Relaxed surfaces of Y2C (R-3m)

Miller indices refer to the conventional cell with roughly a = 3.6 Å, c = 18.1 Å. A slab's termination, or an adsorbate's site, needn't be the most stable one. Unless it was free, the lattice is the bulk crystal's, which may come from another functional.

A (0001) slab (3 C and 6 Y atoms, net moment 2.6 μB), relaxed in r2SCAN:
9
Lattice="3.6185 0 0 -1.8093 3.1337 0 0 0 30.2469" pbc="T T F"
Y 0 0 7.666
C 0 2.089 8.982
Y 1.809 1.045 10.334
Y 0 2.089 13.782
C 1.809 1.045 15.123
Y 0 0 16.465
Y 1.809 1.045 19.913
C 0 0 21.265
Y 0 2.089 22.581

A (10-14) slab (4 C and 8 Y atoms, net moment 0.9 μB), relaxed in r2SCAN:
12
Lattice="3.6185 0 0 0 7.4204 0 0 0 23.2852" pbc="T T F"
Y 0 3.964 7.736
Y 0 7.24 7.934
C 1.809 5.523 7.951
Y 1.809 5.687 10.33
Y 1.809 1.682 10.428
C 0 7.394 10.353
Y 0 0.083 12.858
C 1.809 1.791 12.932
Y 0 3.498 12.955
C 0 3.662 15.334
Y 1.809 1.945 15.352
Y 1.809 5.221 15.549

A (10-11) slab (4 C and 8 Y atoms, net moment 2.4 μB), relaxed in r2SCAN:
12
Lattice="3.6185 0 0 -1.8093 6.2206 0 0 0 26.1768" pbc="T T F"
Y 0 4.615 7.776
C 1.809 5.933 8.585
Y 1.809 1.34 9.19
Y 1.809 5.149 10.824
C 1.809 0.481 11.552
Y 0 1.99 12.307
Y 0 5.81 13.87
C 0 1.098 14.625
Y 1.809 2.65 15.353
Y 0 0.238 16.987
C 1.809 1.866 17.592
Y 0 3.184 18.401

A (1 0 -1 10) slab (7 C and 14 Y atoms, net moment 2.5 μB), relaxed in r2SCAN:
21
Lattice="3.6185 0 0 0 12.1128 0 0 0 26.0746" pbc="T T F"
Y 0 6.784 7.804
C 1.809 5.26 8.549
Y 0 3.748 8.988
Y 1.809 9.558 9.228
C 0 8.032 9.873
Y 1.809 6.438 10.624
Y 0 0.226 10.826
C 1.809 10.753 11.383
Y 0 9.179 12.069
Y 1.809 2.887 12.408
C 0 1.303 13.037
Y 1.809 11.831 13.666
Y 0 5.54 14.006
C 1.809 3.966 14.691
Y 0 2.38 15.248
Y 1.809 8.281 15.45
C 0 6.686 16.202
Y 1.809 5.161 16.846
Y 0 10.971 17.086
C 1.809 9.459 17.526
Y 0 7.935 18.271

A (0 1 -1 11) slab (7 C and 14 Y atoms, net moment 3.5 μB), relaxed in r2SCAN:
21
Lattice="3.6185 0 0 1.8093 13.0243 0 0 0 27.5029" pbc="T T F"
Y 3.619 2.41 7.942
Y 3.619 12.542 9.143
C 1.809 1.899 9.299
Y 1.809 9.757 10.566
C 1.809 12.263 10.812
Y 3.619 1.702 11.069
Y 3.619 6.955 12.074
C 3.619 9.447 12.208
Y 3.619 11.932 12.49
Y 1.809 4.207 13.623
C 1.809 6.696 13.751
Y 1.809 9.185 13.88
Y 3.619 1.46 15.013
C 3.619 3.945 15.295
Y 3.619 6.437 15.429
Y 3.619 11.69 16.434
C 1.809 1.13 16.691
Y 1.809 3.635 16.937
C 1.809 11.493 18.204
Y 3.619 0.85 18.36
Y 3.619 10.983 19.561

A (10-17) slab (6 C and 12 Y atoms, net moment 3.4 μB), relaxed in r2SCAN:
18
Lattice="3.6185 0 0 -1.8093 9.5431 0 0 0 26.0813" pbc="T T F"
Y 0 8.632 7.762
C 1.809 6.99 8.244
Y 0 5.429 8.439
Y 0 1.603 9.656
C 0 9.488 10.017
Y 1.809 7.813 10.481
Y 1.809 4.015 11.669
C 0 2.332 12.024
Y 1.809 0.694 12.387
Y 0 6.387 13.694
C 1.809 4.749 14.057
Y 0 3.066 14.413
Y 1.809 8.81 15.6
C 0 7.136 16.064
Y 1.809 5.478 16.425
Y 1.809 1.651 17.642
C 0 0.091 17.837
Y 0 7.992 18.32

A (20-25) slab (8 C and 16 Y atoms, net moment 3.7 μB), relaxed in r2SCAN:
24
Lattice="3.6185 0 0 -1.8093 13.3303 0 0 0 26.2623" pbc="T T F"
Y 0 4.418 7.84
C 1.809 5.908 8.324
Y 0 7.585 8.638
Y 0 11.624 9.126
C 1.809 13.084 9.644
Y 1.809 1.486 9.857
Y 1.809 5.575 10.686
C 0 7.259 11.031
Y 1.809 8.916 11.432
Y 1.809 12.86 12
C 1.809 1.192 12.368
Y 0 2.827 12.76
Y 0 6.907 13.502
C 1.809 8.543 13.894
Y 0 10.205 14.263
Y 1.809 0.818 14.83
C 0 2.476 15.231
Y 1.809 4.16 15.577
Y 1.809 8.248 16.405
C 0 9.981 16.619
Y 1.809 11.441 17.136
Y 0 2.15 17.624
C 1.809 3.827 17.938
Y 0 5.316 18.422

A (01-18) slab (6 C and 12 Y atoms, net moment 3.2 μB), relaxed in r2SCAN:
18
Lattice="3.6185 0 0 0 10.3652 0 0 0 27.9685" pbc="T T F"
Y 0 3.056 7.929
C 1.809 2.739 9.344
Y 1.809 0.351 9.507
Y 0 2.784 11.122
C 0 0.309 11.19
Y 0 8.155 11.33
Y 1.809 0.218 12.911
C 1.809 8.078 12.966
Y 1.809 5.602 13.264
Y 0 8.068 14.705
C 0 5.592 15.003
Y 0 3.087 15.058
Y 1.809 5.515 16.639
Y 1.809 0.52 16.847
C 1.809 2.996 16.779
Y 0 2.953 18.462
C 0 0.566 18.625
Y 1.809 0.248 20.04

A (01-15) slab (5 C and 10 Y atoms, net moment 3.7 μB), relaxed in r2SCAN:
15
Lattice="3.6185 0 0 1.8093 8.055 0 0 0 28.1726" pbc="T T F"
Y 3.619 3.76 7.812
C 1.809 3.846 9.267
Y 1.809 1.586 10.037
Y 3.619 4.351 10.973
C 3.619 1.966 11.664
Y 1.809 7.628 12.446
Y 1.809 2.318 13.371
C 3.619 7.982 14.086
Y 3.619 5.591 14.802
Y 3.619 0.282 15.726
C 1.809 5.943 16.509
Y 1.809 3.558 17.199
Y 3.619 6.324 18.136
C 3.619 4.063 18.905
Y 1.809 4.15 20.361

A (1 1 -2 12) slab (9 C and 18 Y atoms, net moment 5.9 μB), relaxed in r2SCAN:
27
Lattice="6.2675 0 0 2.0892 9.4858 0 0 0 26.7036" pbc="T T F"
Y 6.475 3.304 7.806
Y 3.144 1.668 8.855
C 2.114 3.682 8.935
Y 3.978 4.85 9.497
C 5.244 2.688 9.731
Y 6.293 0.375 9.979
C 2.077 1.148 11.018
Y 1.021 3.47 10.961
Y 5.22 8.414 11.169
Y 4.173 2.085 11.998
C 7.305 9.301 12.128
Y 2.104 7.055 12.354
Y 1.057 0.692 13.21
C 4.178 7.929 13.352
Y 5.211 5.679 13.494
Y 6.253 8.802 14.35
C 7.319 6.556 14.575
Y 2.094 4.286 14.706
Y 3.137 7.444 15.534
Y 5.247 2.901 15.742
C 4.191 5.223 15.685
Y 6.242 5.997 16.725
C 1.024 3.684 16.973
Y 2.289 1.521 17.206
C 4.153 2.69 17.768
Y 3.123 4.703 17.849
Y 6.06 3.067 18.898

A (31-42) slab (12 C and 24 Y atoms, net moment 4.5 μB), relaxed in r2SCAN:
36
Lattice="6.4784 0 0 2.436 12.4048 0 0 0 25.7196" pbc="T T F"
Y 4.798 1.541 7.738
C 6.461 0.198 8.501
Y 4.108 11.068 8.478
Y 3.624 4.833 8.556
C 5.358 3.343 9.108
Y 2.512 8.097 9.376
Y 0.992 2.001 9.507
C 4.299 6.61 9.925
Y 6.371 5.258 10.256
Y 7.896 11.604 10.309
C 3.396 10.017 10.491
Y 5.338 8.553 11.05
Y 4.537 2.526 11.209
C 6.5 1.093 11.713
Y 3.485 5.841 12.012
Y 4.363 11.975 11.961
C 5.494 4.409 12.485
Y 2.482 9.234 12.768
Y 0.964 2.973 12.951
C 4.431 7.797 13.235
Y 6.44 6.366 13.708
Y 5.562 0.231 13.759
C 3.425 11.113 14.007
Y 5.388 9.68 14.51
Y 4.587 3.653 14.67
C 6.529 2.189 15.229
Y 2.029 0.603 15.411
Y 3.554 6.948 15.464
C 5.626 5.596 15.795
Y 2.455 10.205 16.213
Y 0.934 4.11 16.343
C 4.567 8.863 16.612
Y 5.817 1.138 17.241
Y 6.301 7.374 17.163
C 3.464 12.008 17.219
Y 5.127 10.665 17.981

A (13-41) slab (12 C and 24 Y atoms, net moment 5.1 μB), relaxed in r2SCAN:
36
Lattice="8.2557 0 0 -0.4675 9.7018 0 0 0 26.1341" pbc="T T F"
Y 3.76 3.335 7.789
Y 1.23 5.756 8.607
C 5.757 2.726 8.68
Y 7.986 2.103 8.837
C 3.388 5.08 9.286
Y 7.137 8.327 9.383
Y 5.801 4.673 9.914
C 1.015 7.556 10.105
Y 5.12 1.28 10.329
C 7.522 0.602 10.707
Y 3.384 7.093 10.662
Y 2.751 3.797 11.206
Y 1.085 9.671 11.417
C 5.087 3.256 11.915
Y 0.355 6.367 12.043
Y 7.413 2.615 12.377
C 2.709 5.783 12.686
Y 6.284 8.978 12.753
Y 5.002 5.218 13.381
C 0.322 8.413 13.448
Y 4.34 1.879 13.757
Y 2.675 7.829 14.091
C 6.666 1.238 14.219
Y 1.945 4.526 14.717
Y 0.746 0.697 14.929
C 4.231 3.892 15.427
Y 7.902 7.103 15.472
Y 6.633 3.214 15.805
C 2.015 6.64 16.029
Y 5.485 9.523 16.221
Y 4.149 5.869 16.751
C -0.358 9.117 16.848
Y 3.768 2.391 17.297
C 5.997 1.768 17.455
Y 1.8 8.44 17.528
Y 7.993 1.159 18.345

A (21-31) slab (9 C and 18 Y atoms, net moment 2.8 μB), relaxed in r2SCAN:
27
Lattice="6.4784 0 0 -3.0317 9.081 0 0 0 25.3716" pbc="T T F"
Y 4.863 1.57 7.688
Y -1.296 7.724 8.228
C 0.022 0.144 8.354
Y 3.585 4.703 8.81
C 5.363 3.205 9.252
Y 1.004 1.838 9.546
C -2.036 6.491 10.131
Y 2.451 8.069 10.06
Y -0.091 4.994 10.572
Y 4.53 2.197 11.254
C 0.018 0.741 11.647
Y -1.097 8.294 11.774
Y 3.512 5.478 12.313
C -1.011 3.988 12.686
Y 0.946 2.499 13.058
Y 2.522 8.764 13.598
C -2.039 7.235 13.725
Y -0.072 5.779 14.118
Y 4.548 2.983 14.799
C 0.015 1.486 15.24
Y -1.025 8.988 15.311
Y 3.454 6.139 15.826
C -0.906 4.772 16.12
Y 0.872 3.274 16.562
C -2.043 7.832 17.018
Y 5.753 0.252 17.143
Y -0.406 6.406 17.684

A (12-32) slab (9 C and 18 Y atoms, net moment 2.9 μB), relaxed in r2SCAN:
27
Lattice="7.4204 0 0 -2.1268 7.9771 0 0 0 25.8237" pbc="T T F"
Y 3.153 2.872 7.759
C 3.394 4.974 8.595
Y 3.501 7.284 8.714
Y -0.424 7.78 8.87
C 1.846 2.091 9.492
Y 5.167 4.723 10.033
Y 1.722 4.533 10.12
C 5.249 7.231 10.394
Y 0.057 1.625 11.077
Y 3.485 1.816 11.199
C 3.525 4.226 11.864
Y 3.562 6.65 12.301
Y -0.443 6.868 12.27
C 1.765 1.291 12.912
Y 5.26 3.909 13.522
Y 1.845 3.692 13.554
C 5.298 6.333 13.959
Y 0.044 0.766 14.625
Y 3.472 0.957 14.747
C 3.574 3.328 15.43
Y -0.319 6.026 15.704
Y 3.656 5.836 15.791
C 1.683 0.492 16.331
Y 1.826 2.78 16.953
Y 5.322 3.275 17.11
C 5.429 5.585 17.229
Y -1.75 7.688 18.065

A (1 2 -3 11) slab (11 C and 22 Y atoms, net moment 4.1 μB), relaxed in r2SCAN:
33
Lattice="8.2557 0 0 3.9651 8.7141 0 0 0 27.1606" pbc="T T F"
Y 8.971 6.659 8.434
Y 4.33 1.614 8.727
C 7.631 5.006 9.263
Y 5.344 5.213 9.582
Y 7.581 2.785 9.736
C 8.253 8.315 9.82
C 5.199 2.908 10.493
Y 5.993 8.559 10.612
Y 8.175 6.014 11.278
Y 2.8 3.233 11.48
C 5.81 6.347 11.687
Y 5.116 0.7 11.799
Y 3.524 6.64 12.498
C 2.769 1.02 12.588
Y 5.809 4.094 12.726
Y 8.7 1.358 13.352
C 3.498 4.419 13.58
Y 6.551 7.48 13.808
Y 9.442 4.744 14.434
C 4.226 7.818 14.573
Y 3.472 2.198 14.662
Y 10.135 8.138 15.362
C 1.185 2.491 15.473
Y 4.196 5.605 15.68
Y 7.076 2.824 15.883
Y 1.002 0.279 16.548
C 10.052 5.93 16.668
C 6.998 0.523 17.34
Y 7.67 6.053 17.424
Y 1.651 3.625 17.579
C 7.62 3.832 17.898
Y 10.921 7.224 18.433
Y 6.28 2.179 18.727

A (13-44) slab (12 C and 24 Y atoms, net moment 6.7 μB), relaxed in r2SCAN:
36
Lattice="7.4204 0 0 -0.3622 10.9727 0 0 0 26.3311" pbc="T T F"
Y 3.277 2.706 7.82
Y 1.41 10.454 8.622
C 3.459 4.698 8.842
Y 3.567 6.987 9.148
C 1.959 1.704 9.417
Y 7.126 7.457 9.419
C -0.091 9.695 10.226
Y 1.766 4.117 10.297
Y 5.222 4.346 10.281
C 5.301 6.803 10.831
Y 0.129 1.076 10.922
Y 3.527 1.333 11.189
Y 5.424 9.108 11.719
C 3.532 3.673 12.026
Y 1.436 9.25 11.991
Y 3.571 6.053 12.67
Y 7.014 6.26 12.695
C 1.787 0.673 12.786
C 7.036 8.568 13.545
Y 1.809 2.981 13.636
Y 5.252 3.188 13.661
C 5.291 5.568 14.305
Y 7.025 10.963 14.34
Y 3.399 0.133 14.612
Y 5.296 7.908 15.142
Y 1.273 8.165 15.409
C 3.522 2.438 15.5
Y 3.601 4.896 16.05
Y 7.057 5.124 16.034
C 1.131 10.519 16.105
Y 1.697 1.784 16.912
C 6.864 7.537 16.914
Y 5.256 2.254 17.183
C 5.364 4.543 17.489
Y 7.05 9.759 17.709
Y 5.546 6.535 18.511

A (11-23) slab (6 C and 12 Y atoms, net moment 1.6 μB), relaxed in r2SCAN:
18
Lattice="6.2675 0 0 -1.0446 6.3936 0 0 0 24.7356" pbc="T T F"
Y 0.181 4.765 7.691
Y 5.042 0.647 8.329
C 2.094 5.741 8.417
Y 3.18 4.025 9.457
C 5.231 5.418 9.633
Y 2.071 0.302 10.225
Y 0.014 3.584 11.085
C 2.094 4.824 11.614
Y 4.158 6.167 11.844
Y 3.155 3.036 12.891
C 5.218 4.38 13.121
Y 1.031 5.619 13.65
Y 0.018 2.507 14.511
C 2.081 3.786 15.103
Y 4.132 5.179 15.279
C 5.218 3.463 16.319
Y 3.315 2.163 16.407
Y 0.864 4.439 17.044
